Relaxed structures: R-3m KPrO2(10-14) on R-3m RbNdO2(10-14)

1 cell of KPrO2(10-14) on 1 of RbNdO2(10-14), with [1-210] along [1-210]; the film is strained by +3.4% and −0.4% in the plane and −1.0% along its normal. The learned potential PET-MAD placed the film on the substrate, for up to three pairs of terminations. DFT then relaxed up to 6 Å on each side of the interface, with the rest of the substrate held and the rest of the film rigid, and the same atoms of each slab alone.

The interface (7 K, 7 Nd, 28 O, 7 Pr and 7 Rb atoms), relaxed in r2SCAN+rVV10:
56
Lattice="3.6339 0 0 0 7.7528 0 0 0 48" pbc="T T F"
Rb 0.005 5.156 6.613
O 1.815 7.481 6.84
Nd 3.631 1.206 6.963
O 1.816 2.878 7.156
O 0.001 1.465 9.312
Nd 1.814 3.103 9.541
Rb 1.82 6.901 9.595
O 3.634 4.665 9.822
O 1.817 3.244 12.063
Rb 0 0.94 12.299
Nd 0 4.816 12.299
O 1.817 6.388 12.534
O 0 4.948 14.709
Rb 1.817 2.643 14.945
Nd 1.817 6.519 14.945
O 0 0.338 15.181
O 1.817 6.651 17.355
Nd 0 0.47 17.591
Rb 0 4.346 17.591
O 1.817 2.042 17.827
O 0.001 0.636 20.009
Nd 1.818 2.205 20.238
Rb 1.819 6.087 20.249
O 0.001 3.78 20.48
O 1.818 2.363 22.672
Rb 0.001 0.089 22.881
Nd 0.002 3.931 22.888
O 1.818 5.509 23.099
O 0.002 4.101 25.323
K 1.82 1.892 25.51
Pr 1.819 5.721 25.509
O 0.002 7.35 25.69
O 1.819 5.956 27.942
K 0.003 3.716 28.114
Pr 0.002 7.58 28.096
O 1.819 1.46 28.27
O 0.003 0.028 30.517
Pr 1.819 1.668 30.693
K 1.819 5.549 30.697
O 3.633 3.311 30.869
O 1.82 1.861 33.105
Pr 0.002 3.501 33.281
K 0.002 7.382 33.285
O 1.817 5.144 33.458
O 0.003 3.694 35.694
K 1.819 1.462 35.873
Pr 1.819 5.334 35.869
O 3.633 6.978 36.046
O 1.818 5.576 38.307
K 0.001 3.348 38.466
Pr 3.633 7.194 38.519
O 1.818 1.096 38.701
O 0.003 7.469 40.873
Pr 1.817 1.405 41.047
O 3.633 2.894 41.1
K 1.822 5.16 41.179

The strained slab of R-3m KPrO2(10-14) alone (7 K, 14 O and 7 Pr atoms), relaxed in r2SCAN+rVV10:
28
Lattice="3.6339 0 0 0 7.7528 0 0 0 30.24" pbc="T T F"
K 1.82 2.089 7.256
O 0.005 4.364 7.358
Pr 1.822 5.865 7.462
O 0.006 7.543 7.554
O 1.822 6.143 9.754
Pr 0.005 0.058 9.914
K 0.008 3.884 9.975
O 1.823 1.65 10.109
O 0.007 0.219 12.363
Pr 1.823 1.859 12.538
K 1.823 5.741 12.542
O 0.003 3.503 12.715
O 1.824 2.053 14.951
Pr 0.006 3.693 15.127
K 0.005 7.574 15.131
O 1.82 5.336 15.303
O 0.007 3.886 17.539
K 1.823 1.654 17.719
Pr 1.823 5.526 17.715
O 0.003 7.169 17.892
O 1.822 5.768 20.153
K 0.005 3.539 20.311
Pr 0.003 7.385 20.365
O 1.822 1.288 20.547
O 0.007 7.661 22.718
Pr 1.821 1.597 22.892
O 0.003 3.086 22.946
K 1.825 5.352 23.025
